Relaxed structures: amorphous C64B36 at 2.359 g/cm³

A learned potential made each cell by melting and quenching, and DFT then relaxed it at 0 K.

A cell of the glass, at a fixed density (36 B and 64 C atoms), relaxed in r2SCAN+rVV10:
100
Lattice="9.341 0 0 0 9.341 0 0 0 9.341" pbc="T T T"
C 0.413 2.519 0.093
C 5.293 4.92 0.198
C 0.629 7.741 0.167
C 1.192 4.922 0.274
C 5.949 3.655 0.41
C 3.457 0.955 0.514
B 0.77 1.066 0.618
C 8.449 2.947 0.712
C 9.095 6.737 0.818
B 2.064 8.13 0.792
C 8.469 0.537 0.882
C 7.584 1.776 0.884
B 7.638 7.22 0.923
B 6.029 2.011 0.954
C 0.057 5.387 0.992
B 4.238 5.73 1.045
C 2.166 0.46 1.099
B 5.068 8.655 1.213
C 4.724 1.002 1.287
B 3.65 7.439 1.295
B 8.413 4.303 1.549
B 5.975 3.848 2.046
C 3.778 5.032 2.33
C 7.22 7.834 2.305
B 8.152 9.232 2.252
C 2.527 7.577 2.365
B 1.821 8.952 2.417
C 4.542 3.883 2.64
C 5.785 8.022 2.624
C 7.311 4.457 2.708
B 4.6 1.465 2.796
C 3.822 2.753 3.028
C 2.583 5.192 3.038
C 1.982 6.467 3.097
C 0.42 8.801 3.07
B 7.938 6.986 3.39
C 2.498 2.814 3.481
C 8.756 0.495 3.572
C 1.926 4.084 3.636
C 7.133 5.627 3.623
B 5.126 7.187 3.773
C 0.012 7.621 3.768
C 5.276 0.951 4.03
B 0.217 1.785 3.959
C 0.909 6.56 3.991
C 1.787 1.711 4.1
B 7.574 3.563 4.122
B 5.788 8.851 4.181
C 9.046 3.191 4.273
C 0.653 4.226 4.349
C 5.877 5.79 4.416
B 3.831 0.153 4.487
C 4.083 7.994 4.576
B 5.162 4.277 4.799
B 8.404 8.878 4.818
C 2.458 0.801 4.917
C 0.408 5.529 4.866
C 6.365 3.279 5.102
C 5.872 1.785 5.197
C 6.859 8.856 5.349
C 6.871 0.941 5.829
C 3.952 4.007 5.777
B 3.456 7.454 5.88
B 5.755 5.996 5.959
C 1.691 0.27 6.114
B 0.183 8.951 6.072
B 9.183 6.162 6.174
B 4.698 1.597 6.266
C 3.726 2.75 6.366
B 1.995 8.111 6.411
C 6.808 3.734 6.558
C 4.474 6.482 6.637
B 3.578 5.17 6.669
B 6.479 8.352 6.783
C 7.849 6.139 6.897
C 0.615 7.435 6.894
C 7.519 1.419 6.956
C 6.724 5.195 7.036
B 1.704 1.306 7.314
C 7.191 2.766 7.439
B 8.681 0.67 7.548
C 2.857 2.417 7.528
C 8.771 8.391 7.489
C 4.553 0.69 7.562
C 7.542 7.456 7.557
C 2.661 4.864 7.806
B 4.205 7.437 7.8
C 5.331 8.799 7.823
C 2.335 3.58 8.199
C 0.545 1.332 8.321
B 1.158 6.959 8.278
C 3.622 1.305 8.391
B 6.152 5.693 8.506
C 2.05 5.788 8.733
C 6.755 7.191 8.936
B 7.117 3.007 8.973
B 3.226 6.9 9.113
C 5.695 8.275 9.135
B 9.146 9.073 9.061
C 1.356 3.596 9.211

A cell of the glass, at a fixed density (36 B and 64 C atoms), relaxed in r2SCAN+rVV10:
100
Lattice="9.341 0 0 0 9.341 0 0 0 9.341" pbc="T T T"
B 8.564 2.866 0.325
C 4.905 0.992 0.626
B 1.503 3.39 0.57
C 7.691 1.646 0.675
C 2.615 2.295 0.7
B 3.356 0.751 0.751
B 8.388 7.494 0.769
C 0.609 7.694 0.837
B 5.345 7.78 0.905
C 4.457 5.765 1.001
C 3.891 7.118 1.011
C 5.319 3.417 1.232
C 0.188 3.495 1.427
B 5.477 1.914 1.785
C 1.415 7.043 1.816
C 7.287 1.431 2.023
B 2.439 1.562 2.049
B 7.416 7.259 2.035
B 4.829 4.708 2.084
B 9.173 4.942 2.158
C 2.92 7.332 2.197
C 7.738 5.771 2.328
C 6.095 8.101 2.344
C 0.075 2.424 2.434
B 6.361 0.317 2.54
C 1.127 5.839 2.476
B 6.587 4.787 2.582
C 1.03 1.423 2.66
C 3.55 0.585 2.755
B 2.641 5.882 2.762
C 4.824 1.166 3.098
C 8.067 2.327 3.084
C 3.574 4.797 3.186
B 2.829 8.572 3.151
C 7.285 3.613 3.431
C 0.743 0.42 3.603
B 0.689 4.78 3.731
B 8.259 4.981 3.69
C 5.581 7.752 3.744
C 3.004 3.667 3.88
B 5.023 5.152 3.875
C 1.531 8.664 3.996
C 5.754 0.77 4.24
C 1.648 3.603 4.197
B 8.771 0.346 4.422
C 6.37 3.191 4.396
C 5.393 6.523 4.366
C 8.092 1.713 4.535
C 5.768 8.777 4.735
C 0.709 7.801 4.832
C 6.607 1.865 4.944
B 4 3.176 4.884
C 5.305 3.99 4.948
C 9.163 5.32 5.009
C 8.749 8.344 5.133
C 1.213 2.629 5.184
C 9.077 2.54 5.532
B 0.764 6.435 5.585
B 5.897 6.631 5.826
C 2.136 1.898 5.931
B 8.903 4.103 5.905
C 3.503 2.36 6.057
B 7.722 7.856 6.148
C 6.185 8.177 6.067
C 5.896 4.062 6.405
B 6.403 2.477 6.578
B 4.775 1.655 6.793
B 8.854 1.712 6.83
C 6.353 5.432 6.84
C 1.899 0.858 6.888
C 1.369 6.421 7.176
C 0.589 0.703 7.288
C 7.736 5.601 7.29
C 3.706 2.852 7.409
C 8.696 4.456 7.485
C 8.149 7.013 7.476
B 5.503 8.388 7.457
C 4.678 0.365 7.613
C 7.52 2.06 7.614
B 0.276 7.436 7.598
B 5.152 3.22 7.702
B 3.048 0.251 7.8
B 0.848 5.004 7.788
C 2.76 6.575 7.837
C 8.266 3.213 8.238
B 5.593 6.099 8.204
C 0.214 9.014 8.221
B 3.156 5.259 8.465
B 8.034 9.101 8.64
C 7.094 1.068 8.747
B 2.747 2.939 8.65
C 1.915 4.306 8.662
C 5.566 0.785 8.825
C 5.984 7.502 8.76
C 7.519 7.626 8.778
B 3.122 7.54 8.975
C 4.712 5.151 9.06
C 5.28 3.776 9.221
C 2.577 9.023 9.174
C 1.151 8.646 9.3

A cell of the glass, at a fixed density (36 B and 64 C atoms), relaxed in r2SCAN+rVV10:
100
Lattice="9.341 0 0 0 9.341 0 0 0 9.341" pbc="T T T"
B 8.581 0.248 0.059
C 9.105 8.095 0.086
B 2.122 2.282 0.162
B 4.687 2.481 0.197
B 1.609 5.192 0.224
C 5.366 9.3 0.187
C 6.045 6.798 0.354
C 2.361 3.741 0.826
C 2.047 6.649 0.813
C 2.449 0.926 0.894
C 5.835 8.152 0.881
C 7.43 2.332 1.044
C 4.838 3.744 0.955
B 4.783 1.078 1.073
B 0.756 7.637 1.229
C 8.277 1.207 1.309
C 3.592 4.293 1.27
C 9.131 4.64 1.274
B 6.473 5.709 1.374
B 1.132 4.113 1.718
C 5.947 4.229 1.73
C 6.86 3.096 2.085
C 2.888 6.526 2.063
C 3.762 5.391 2.22
C 5.842 8.182 2.345
B 2.731 1.136 2.368
C 8.677 5.444 2.41
C 7.521 6.193 2.371
C 4.406 0.819 2.557
C 8.801 1.12 2.664
C 0.884 8.068 2.732
B 5.19 5.051 2.884
C 4.911 8.971 3.079
B 6.926 7.395 3.151
C 1.411 4.444 3.286
B 2.537 7.321 3.278
B 0.465 0.093 3.36
C 2.29 2.058 3.391
C 7.234 2.906 3.398
C 0.325 5.545 3.536
C 8.37 2.094 3.596
B 2.906 4.855 3.569
B 3.708 1.772 3.727
C 0.895 6.982 3.719
B 1.206 2.973 3.818
C 5.402 4.781 4.372
C 4.507 8.461 4.441
C 3.538 7.492 4.503
B 6.486 3.556 4.599
C 7.29 7.92 4.556
C 9.27 2.49 4.739
C 3.836 4.803 4.837
C 0.801 0.288 4.908
B 0.076 5.055 5.031
C 4.223 2.111 5.159
C 0.743 7.311 5.186
B 6.602 5.231 5.4
B 6.789 9.146 5.416
C 8.838 3.704 5.492
B 3.563 6.259 5.502
B 8.489 7.685 5.452
C 0.407 1.391 5.605
C 5.204 9.118 5.595
B 3.852 3.502 5.732
C 1.368 8.531 5.682
C 7.295 3.916 5.848
B 6.987 6.772 5.816
C 4.71 1.124 5.996
C 0.759 6.055 5.975
B 7.814 0.13 6.719
C 8.426 3.61 6.883
B 1.846 5.678 6.95
C 2.064 8.62 6.873
B 5.557 8.469 7.015
C 3.359 6.166 7.066
B 7.958 7.723 7.117
B 0.433 1.454 7.203
C 6.345 7.188 7.196
C 3.727 3.656 7.334
C 4.862 1.316 7.417
B 0.07 6.059 7.523
C 4.204 5.034 7.589
B 2.192 3.417 7.724
B 2.746 7.472 7.699
B 8.03 2.383 7.828
B 2.234 0.458 7.852
C 8.478 0.887 7.912
C 8.966 4.614 7.898
C 1.712 1.981 7.977
C 4.692 2.629 7.99
C 5.265 0.15 8.112
C 1.23 4.723 8.072
C 5.484 5.041 8.108
C 8.967 7.35 8.265
C 6.041 6.371 8.379
B 5.948 3.579 8.452
C 7.338 3.048 9.069
C 2.542 7.768 9.215
B 8.391 4.251 9.282
C 2.477 9.188 9.298

A cell of the glass, at a fixed density (36 B and 64 C atoms), relaxed in r2SCAN+rVV10:
100
Lattice="9.341 0 0 0 9.341 0 0 0 9.341" pbc="T T T"
C 6.286 4.964 0.073
B 3.793 3.927 0.186
C 3.034 5.158 0.398
C 5.421 7.094 0.351
B 1.824 7.552 0.629
C 4.232 1.798 0.726
B 8.138 1.783 0.738
C 1.109 8.914 0.745
C 7.693 3.252 0.827
B 8.192 8.072 0.939
C 3.756 0.429 1.006
C 6.796 8.816 1.05
B 2.179 0.625 1.218
C 3.937 2.979 1.321
C 7.209 0.83 1.53
C 6.33 4.908 1.486
C 2.903 5.602 1.662
C 5.239 6.954 1.797
C 7.195 3.904 1.926
C 0.001 8.722 1.863
C 1.729 1.829 2.025
C 2.489 6.959 1.963
B 8.79 0.826 2.288
C 5.465 5.636 2.283
B 6.207 8.097 2.32
C 3.93 9.227 2.33
C 0.468 2.012 2.537
B 2.898 2.765 2.554
B 3.95 7.676 2.559
B 3.324 4.672 2.853
C 7.188 0.868 2.966
C 1.621 6.979 3.245
B 0.399 7.939 3.189
B 0.463 3.294 3.392
C 7.264 3.665 3.363
C 3.93 0.63 3.528
C 4.809 4.995 3.46
C 6.615 8.928 3.507
C 1.95 4.11 3.638
C 3.455 1.939 3.732
B 1.092 5.589 3.735
B 7.058 2.148 3.82
B 5.972 4.149 4.098
C 8.611 3.908 4.169
C 4.02 7.422 4.272
B 7.532 7.845 4.379
C 9.189 5.36 4.627
B 2.463 7.227 4.621
C 8.993 8.058 4.593
B 4.709 6.006 4.715
B 4.113 9.077 4.742
C 6.224 8.894 4.92
C 3.156 2.484 5.061
C 2.432 3.755 5.052
C 8.352 6.614 5.079
C 6.88 1.951 5.307
B 8.324 2.862 5.355
B 5.19 7.873 5.431
B 0.672 8.696 5.532
C 6.005 4.2 5.626
B 2.292 1.22 5.672
C 6.723 0.612 5.834
C 1.841 7.693 5.91
C 3.529 0.346 6.038
B 0.667 5.064 6.027
C 5.387 5.398 6.01
C 0.908 0.785 6.245
C 6.782 3.157 6.241
C 2.096 4.524 6.159
B 3.93 1.803 6.267
B 9.31 1.993 6.376
B 8.194 6.459 6.669
C 5.094 7.737 6.968
B 2.758 8.691 6.977
C 6.976 0.311 7.152
C 9.079 5.273 7.279
B 5.361 6.252 7.306
B 1.453 7.722 7.366
C 2.768 4.55 7.465
C 1.292 0.001 7.587
C 4.183 2.368 7.623
B 7.106 2.894 7.712
C 4.047 8.467 7.658
C 8.941 2.456 7.793
B 6.459 8.326 7.775
C 7.692 7.338 7.862
B 7.71 1.312 8.03
C 3.685 3.62 8.029
B 8.527 4.024 8.016
C 2.486 5.565 8.493
B 0.164 6.281 8.456
C 1.675 6.756 8.604
C 4.563 1.516 8.671
C 0.703 0.332 8.833
C 5.594 6.004 8.808
C 9.039 1.373 8.896
C 7.184 3.908 8.938
B 4.503 9.294 8.906
C 8.393 7.137 9.05
C 5.874 8.434 9.266

A cell of the glass, at a fixed density (36 B and 64 C atoms), relaxed in r2SCAN+rVV10:
100
Lattice="9.341 0 0 0 9.341 0 0 0 9.341" pbc="T T T"
C 2.778 1.676 0.111
C 0.114 6.655 0.076
C 4.955 2.9 0.377
B 5.024 4.825 0.487
B 8.432 5.578 0.527
C 1.856 0.569 0.648
B 7.261 0.543 0.729
C 0.165 7.946 0.681
C 3.954 1.828 0.83
B 1.549 4.015 0.922
C 6.083 8.89 0.949
C 3.565 6.783 1.21
C 8.847 2.334 1.386
B 5.813 3.488 1.49
C 3.919 5.329 1.603
B 2.853 9.117 1.58
C 7.405 6.002 1.664
B 1.086 1.36 1.824
C 6.256 5.209 1.766
C 8.009 1.236 1.916
C 0.703 3.049 1.869
C 2.674 4.569 1.906
C 4.046 0.774 2.009
C 2.826 7.596 2.009
C 8.95 8.139 1.976
B 5.209 9.078 2.202
C 7.869 7.204 2.598
C 5.122 5.125 2.761
B 9.072 0.114 2.888
C 5.352 3.508 3.005
C 2.157 7.145 3.232
C 7.559 0.739 3.273
C 1.2 3.252 3.254
C 2.319 4.224 3.307
B 6.861 8.483 3.253
C 1.008 0.935 3.403
C 3.687 1.186 3.483
B 1.648 5.725 3.569
B 4.055 2.756 3.659
C 5.362 8.491 3.768
B 8.381 6.232 3.859
C 4.811 5.916 3.968
C 2.263 0.329 4.101
B 6.458 3.185 4.106
C 1.08 2.228 4.159
C 4.655 7.269 4.191
C 1.954 8.184 4.215
C 7.069 1.685 4.279
B 4.532 0.33 4.523
C 3.349 3.864 4.511
C 0.393 5.566 4.45
B 3.134 7.076 4.705
C 4.095 5.067 5.012
B 7.406 5.566 5.078
C 6.697 4.235 5.246
B 0.149 6.853 5.324
C 1.149 7.98 5.376
C 1.677 2.132 5.549
C 2.313 0.713 5.63
C 6.959 1.229 5.627
C 8.019 6.804 5.744
B 0.566 4.624 5.818
B 5.454 5.136 5.795
C 3.079 5.954 5.829
B 2.632 3.414 5.901
C 3.839 0.556 5.987
B 7.949 0.042 6.14
C 7.342 7.934 6.198
B 0.319 2.087 6.314
C 2.071 4.965 6.439
C 1.31 9.015 6.431
B 7.53 3.931 6.548
C 6.044 1.708 6.574
B 4.489 1.891 6.591
C 0.022 0.54 6.702
C 9.045 3.509 6.665
B 3.841 6.677 7.043
B 6.123 7.572 7.047
C 5.349 6.125 7.111
B 4.191 8.94 7.196
C 3.598 2.971 7.27
B 6.455 0.865 7.802
C 1.648 5.207 7.792
C 3.22 7.904 7.938
C 1.661 8.172 7.873
C 5.614 8.872 7.872
B 6.962 4.425 8.075
C 9.312 3.577 8.247
B 1.103 6.638 8.242
B 9.054 0.497 8.254
B 4.7 3.596 8.283
C 5.499 4.979 8.284
B 2.524 2.793 8.375
C 7.68 1.154 8.728
C 1.44 3.986 8.653
C 8.203 4.31 8.972
C 0.906 9.015 9.095
B 8.497 2.538 9.183
C 5.395 8.326 9.239
B 4.047 7.533 9.261
